Relaxed structures: I4/mmm ZrH2(101) on I-4 ZnAl2Te4(100)

15 cells of ZrH2(101) on 2 of ZnAl2Te4(100), with [35-3] along [001]; the film is strained by −0.5% and −4.0% in the plane and +2.3% along its normal. The learned potential PET-MAD placed the film on the substrate, for up to three pairs of terminations. DFT then relaxed up to 6 Å on each side of the interface, with the rest of the substrate held and the rest of the film rigid, and the same atoms of each slab alone.

The interface (24 Al, 120 H, 48 Te, 12 Zn and 60 Zr atoms), relaxed in r2SCAN+rVV10:
264
Lattice="0 11.8358 0 -12.012 0 0 0 0 43.2" pbc="T T F"
Te -7.456 7.337 6.618
Te -1.45 7.337 6.618
Te -10.567 10.41 6.702
Te -4.561 10.41 6.702
Al -6.044 8.815 8.124
Al -0.038 8.815 8.124
Zn -8.61 6.426 8.646
Zn -2.604 6.426 8.646
Al -9.418 11.357 8.716
Al -3.412 11.357 8.716
Te -10.584 1.603 9.724
Te -4.578 1.603 9.724
Te -7.423 4.353 9.754
Te -1.417 4.353 9.754
Te -7.498 10.209 9.945
Te -1.492 10.209 9.945
Te -10.53 7.556 9.954
Te -4.524 7.556 9.954
Al -12.007 5.905 11.35
Al -6.001 5.905 11.35
Zn -6.01 0.029 11.363
Zn -0.004 0.029 11.363
Al -8.997 2.972 11.355
Al -2.991 2.972 11.355
Te -7.575 7.488 12.763
Te -1.569 7.488 12.763
Te -10.422 10.266 12.784
Te -4.416 10.266 12.784
Te -7.44 1.57 12.94
Te -1.434 1.57 12.94
Te -10.599 4.348 12.92
Te -4.593 4.348 12.92
Al -9.009 0 14.353
Al -3.003 0 14.353
Zn -9.009 5.918 14.353
Zn -3.003 5.918 14.353
Al -6.006 8.877 14.353
Al 0 8.877 14.353
Te -10.578 1.57 15.766
Te -4.572 1.57 15.766
Te -7.419 4.348 15.787
Te -1.413 4.348 15.787
Te -10.443 7.488 15.943
Te -4.437 7.488 15.943
Te -7.596 10.266 15.923
Te -1.59 10.266 15.923
Zn -6.006 0 17.356
Zn 0 0 17.356
Al -9.009 2.959 17.356
Al -3.003 2.959 17.356
Al -6.006 5.918 17.356
Al 0 5.918 17.356
Te -7.575 7.488 18.769
Te -1.569 7.488 18.769
Te -10.422 10.266 18.79
Te -4.416 10.266 18.79
Te -7.44 1.57 18.946
Te -1.434 1.57 18.946
Te -10.599 4.348 18.926
Te -4.593 4.348 18.926
Al -8.953 11.755 20.29
Al -2.957 11.777 20.323
Zn -9.05 5.962 20.424
Al -11.922 8.757 20.357
Al -5.997 8.851 20.355
Zn -3.091 6.012 20.479
Te -10.513 1.625 21.468
Te -4.449 1.788 21.47
Te -7.37 4.537 21.926
Te -1.594 10.095 21.882
Te -1.285 4.781 21.972
Te -7.592 10.229 21.956
Te -10.42 7.511 22.088
Te -4.622 7.549 22.112
Zn -6.099 0.344 22.712
Zn -0.23 0.279 22.713
Al -8.966 2.894 23.145
Al -2.875 3.136 23.175
Al -6.429 6.232 23.849
Al -0.081 6.346 24.102
Te -1.95 1.078 24.395
Te -7.502 1.347 24.612
Te -10.729 3.974 24.691
Te -4.074 5.033 24.654
H -8.191 6.33 26.229
H -1.759 7.983 26.237
H -10.546 8.738 26.188
H -7.334 9.504 26.189
H -4.889 7.223 26.28
H -4.101 10.297 26.333
H -9.773 11.804 26.314
H -0.897 11.019 26.421
H -5.748 3.855 26.496
H -3.328 1.605 26.637
H -0.109 2.347 26.602
H -8.832 3.144 26.621
H -2.4 4.664 26.647
H -11.316 5.572 26.678
H -6.387 0.757 26.785
Zr -6.309 5.831 26.88
Zr -3.051 6.584 27.031
Zr -11.931 7.397 27.003
Zr -9.433 5.019 27.143
Zr -8.717 8.165 27.052
Zr -5.508 8.973 27.1
Zr -7.878 11.296 27.073
Zr -1.427 1.032 27.237
Zr -10.256 1.8 27.186
Zr -2.284 9.709 27.196
Zr -11.075 10.503 27.174
Zr -4.607 0.231 27.349
Zr -7.029 2.605 27.263
Zr -3.873 3.432 27.262
Zr -0.617 4.206 27.296
H -10.078 6.861 27.845
H -6.868 7.599 27.776
H -11.614 0.478 27.946
H -8.435 1.243 27.926
H -10.764 3.644 27.948
H -7.588 4.497 27.876
H -4.482 5.313 27.866
H -1.245 6.071 27.89
H -3.677 8.375 27.866
H -0.442 9.179 27.889
H -9.229 9.969 27.86
H -6.071 10.745 27.926
H -5.192 2.073 28.019
H -2.021 2.866 27.98
H -2.771 11.518 27.972
H -8.767 8.116 29.137
H -9.546 4.965 29.236
H -6.358 5.766 29.164
H -3.161 6.55 29.169
H -11.966 7.322 29.2
H -5.57 8.886 29.165
H -2.342 9.676 29.243
H -11.144 10.466 29.224
H -7.947 11.261 29.207
H -10.328 1.797 29.253
H -7.145 2.598 29.331
H -3.946 3.406 29.318
H -0.735 4.179 29.32
H -4.743 0.212 29.354
H -1.528 1.008 29.355
Zr -11.693 0.469 30.05
Zr -8.507 1.24 30.034
Zr -10.901 3.631 30.045
Zr -7.715 4.454 30.011
Zr -4.551 5.25 29.991
Zr -1.332 6.019 30.004
Zr -10.142 6.789 29.978
Zr -6.943 7.558 29.954
Zr -3.739 8.354 29.996
Zr -0.506 9.133 30.012
Zr -9.313 9.922 29.998
Zr -6.144 10.698 30.028
Zr -5.316 2.073 30.081
Zr -2.108 2.849 30.072
Zr -2.895 11.498 30.079
H -6.688 0.69 30.792
H -3.484 1.489 30.804
H -0.273 2.285 30.794
H -9.075 3.075 30.781
H -5.899 3.897 30.788
H -2.716 4.68 30.781
H -11.513 5.458 30.776
H -8.318 6.256 30.767
H -5.131 7.044 30.762
H -1.913 7.825 30.771
H -10.7 8.597 30.77
H -7.512 9.361 30.77
H -4.308 10.161 30.785
H -1.064 10.951 30.786
H -9.88 11.731 30.782
H -11.865 0.39 32.145
H -8.662 1.179 32.145
H -5.459 1.968 32.145
H -2.256 2.757 32.145
H -11.064 3.546 32.145
H -7.861 4.336 32.145
H -4.658 5.125 32.145
H -1.455 5.914 32.145
H -10.264 6.703 32.145
H -7.06 7.492 32.145
H -3.857 8.281 32.145
H -0.654 9.07 32.145
H -9.463 9.859 32.145
H -6.26 10.648 32.145
H -3.056 11.437 32.145
Zr -6.837 0.625 32.879
Zr -3.634 1.414 32.879
Zr -0.431 2.203 32.879
Zr -9.24 2.992 32.879
Zr -6.037 3.781 32.879
Zr -2.833 4.57 32.879
Zr -11.642 5.359 32.879
Zr -8.439 6.148 32.879
Zr -5.236 6.937 32.879
Zr -2.033 7.726 32.879
Zr -10.841 8.515 32.879
Zr -7.638 9.304 32.879
Zr -4.435 10.093 32.879
Zr -1.232 10.882 32.879
Zr -10.041 11.671 32.879
H -5.019 0.06 33.688
H -1.816 0.849 33.688
H -10.625 1.638 33.688
H -7.421 2.427 33.688
H -4.218 3.216 33.688
H -1.015 4.005 33.688
H -9.824 4.794 33.688
H -6.621 5.583 33.688
H -3.417 6.372 33.688
H -0.214 7.161 33.688
H -9.023 7.95 33.688
H -5.82 8.739 33.688
H -2.617 9.528 33.688
H -11.425 10.318 33.688
H -8.222 11.107 33.688
H -7.004 0.467 35.017
H -3.8 1.256 35.017
H -0.597 2.045 35.017
H -9.406 2.834 35.017
H -6.203 3.623 35.017
H -3 4.412 35.017
H -11.809 5.201 35.017
H -8.605 5.99 35.017
H -5.402 6.779 35.017
H -2.199 7.568 35.017
H -11.008 8.357 35.017
H -7.805 9.146 35.017
H -4.601 9.935 35.017
H -1.398 10.724 35.017
H -10.207 11.513 35.017
Zr -1.979 0.7 35.738
Zr -10.787 1.489 35.738
Zr -7.584 2.278 35.738
Zr -4.381 3.067 35.738
Zr -1.178 3.856 35.738
Zr -9.987 4.645 35.738
Zr -6.784 5.434 35.738
Zr -3.58 6.223 35.738
Zr -0.377 7.012 35.738
Zr -9.186 7.801 35.738
Zr -5.983 8.59 35.738
Zr -2.779 9.379 35.738
Zr -11.588 10.168 35.738
Zr -8.385 10.957 35.738
Zr -5.182 11.746 35.738
H -0.135 0.161 36.639
H -8.944 0.95 36.639
H -5.741 1.739 36.639
H -2.538 2.528 36.639
H -11.346 3.317 36.639
H -8.143 4.106 36.639
H -4.94 4.895 36.639
H -1.737 5.684 36.639
H -10.546 6.473 36.639
H -7.342 7.262 36.639
H -4.139 8.051 36.639
H -0.936 8.84 36.639
H -9.745 9.629 36.639
H -6.542 10.418 36.639
H -3.338 11.207 36.639

The strained slab of I4/mmm ZrH2(101) alone (120 H and 60 Zr atoms), relaxed in r2SCAN+rVV10:
180
Lattice="0 11.8358 0 -12.012 0 0 0 0 24" pbc="T T F"
H -9.571 0.047 6.808
H -6.368 0.836 6.808
H -3.164 1.625 6.807
H -11.973 2.414 6.808
H -8.77 3.204 6.808
H -5.567 3.992 6.808
H -2.364 4.782 6.808
H -11.172 5.571 6.808
H -7.969 6.36 6.808
H -4.766 7.149 6.808
H -1.563 7.938 6.807
H -10.372 8.727 6.808
H -7.168 9.516 6.808
H -3.965 10.305 6.807
H -0.762 11.094 6.807
Zr -4.521 0.301 7.704
Zr -1.318 1.091 7.704
Zr -10.127 1.88 7.704
Zr -6.924 2.669 7.705
Zr -3.72 3.458 7.704
Zr -0.517 4.247 7.704
Zr -9.326 5.036 7.705
Zr -6.123 5.825 7.705
Zr -2.92 6.614 7.704
Zr -11.729 7.403 7.704
Zr -8.525 8.192 7.705
Zr -5.322 8.981 7.704
Zr -2.119 9.77 7.704
Zr -10.928 10.559 7.704
Zr -7.724 11.348 7.704
H -11.509 0.543 8.429
H -8.305 1.332 8.429
H -5.102 2.121 8.429
H -1.899 2.91 8.429
H -10.708 3.7 8.429
H -7.505 4.489 8.429
H -4.301 5.277 8.429
H -1.098 6.067 8.429
H -9.907 6.856 8.429
H -6.704 7.645 8.429
H -3.501 8.434 8.429
H -0.297 9.223 8.429
H -9.106 10.012 8.429
H -5.903 10.801 8.428
H -2.7 11.59 8.428
H -4.665 0.249 9.749
H -1.462 1.038 9.749
H -10.271 1.827 9.749
H -7.068 2.616 9.749
H -3.864 3.405 9.749
H -0.661 4.194 9.749
H -9.47 4.983 9.749
H -6.267 5.772 9.749
H -3.064 6.561 9.749
H -11.873 7.351 9.749
H -8.669 8.14 9.749
H -5.466 8.928 9.749
H -2.263 9.717 9.749
H -11.072 10.507 9.749
H -7.869 11.296 9.749
Zr -11.659 0.488 10.562
Zr -8.456 1.277 10.562
Zr -5.252 2.066 10.562
Zr -2.049 2.855 10.562
Zr -10.858 3.644 10.562
Zr -7.655 4.433 10.562
Zr -4.451 5.222 10.562
Zr -1.248 6.011 10.562
Zr -10.057 6.8 10.562
Zr -6.854 7.589 10.562
Zr -3.651 8.378 10.562
Zr -0.448 9.167 10.562
Zr -9.256 9.956 10.562
Zr -6.053 10.745 10.562
Zr -2.85 11.534 10.562
H -6.638 0.723 11.315
H -3.435 1.512 11.315
H -0.232 2.301 11.315
H -9.04 3.09 11.315
H -5.837 3.879 11.315
H -2.634 4.668 11.315
H -11.443 5.457 11.315
H -8.24 6.246 11.315
H -5.036 7.035 11.315
H -1.833 7.824 11.315
H -10.642 8.613 11.315
H -7.439 9.402 11.315
H -4.236 10.191 11.315
H -1.032 10.98 11.315
H -9.841 11.769 11.315
H -11.849 0.389 12.67
H -8.646 1.178 12.67
H -5.443 1.967 12.67
H -2.24 2.756 12.67
H -11.048 3.545 12.67
H -7.845 4.334 12.67
H -4.642 5.123 12.67
H -1.439 5.912 12.67
H -10.248 6.701 12.67
H -7.044 7.49 12.67
H -3.841 8.279 12.67
H -0.638 9.068 12.67
H -9.447 9.857 12.67
H -6.244 10.646 12.67
H -3.04 11.435 12.67
Zr -6.821 0.623 13.405
Zr -3.618 1.412 13.405
Zr -0.415 2.201 13.405
Zr -9.224 2.99 13.405
Zr -6.021 3.78 13.405
Zr -2.817 4.569 13.405
Zr -11.626 5.358 13.405
Zr -8.423 6.147 13.405
Zr -5.22 6.936 13.405
Zr -2.017 7.725 13.405
Zr -10.825 8.514 13.405
Zr -7.622 9.303 13.405
Zr -4.419 10.092 13.405
Zr -1.216 10.881 13.405
Zr -10.025 11.67 13.405
H -5.003 0.058 14.214
H -1.8 0.847 14.214
H -10.609 1.637 14.214
H -7.405 2.426 14.214
H -4.202 3.215 14.214
H -0.999 4.004 14.214
H -9.808 4.793 14.214
H -6.605 5.582 14.214
H -3.401 6.371 14.214
H -0.198 7.16 14.214
H -9.007 7.949 14.214
H -5.804 8.738 14.214
H -2.601 9.527 14.214
H -11.409 10.316 14.214
H -8.206 11.105 14.214
H -6.988 0.465 15.543
H -3.785 1.254 15.543
H -0.581 2.043 15.543
H -9.39 2.832 15.543
H -6.187 3.621 15.543
H -2.984 4.41 15.543
H -11.793 5.199 15.543
H -8.589 5.989 15.543
H -5.386 6.778 15.543
H -2.183 7.567 15.543
H -10.992 8.356 15.543
H -7.788 9.145 15.543
H -4.585 9.934 15.543
H -1.382 10.723 15.543
H -10.191 11.512 15.543
Zr -1.963 0.698 16.264
Zr -10.771 1.487 16.264
Zr -7.568 2.276 16.264
Zr -4.365 3.065 16.264
Zr -1.162 3.854 16.264
Zr -9.971 4.644 16.264
Zr -6.768 5.433 16.264
Zr -3.564 6.222 16.264
Zr -0.361 7.011 16.264
Zr -9.17 7.8 16.264
Zr -5.967 8.589 16.264
Zr -2.763 9.378 16.264
Zr -11.572 10.167 16.264
Zr -8.369 10.956 16.264
Zr -5.166 11.745 16.264
H -0.119 0.159 17.165
H -8.928 0.948 17.165
H -5.725 1.737 17.165
H -2.522 2.526 17.165
H -11.33 3.315 17.165
H -8.127 4.104 17.165
H -4.924 4.894 17.165
H -1.721 5.683 17.165
H -10.53 6.472 17.165
H -7.326 7.261 17.165
H -4.123 8.05 17.165
H -0.92 8.839 17.165
H -9.729 9.628 17.165
H -6.526 10.417 17.165
H -3.322 11.206 17.165
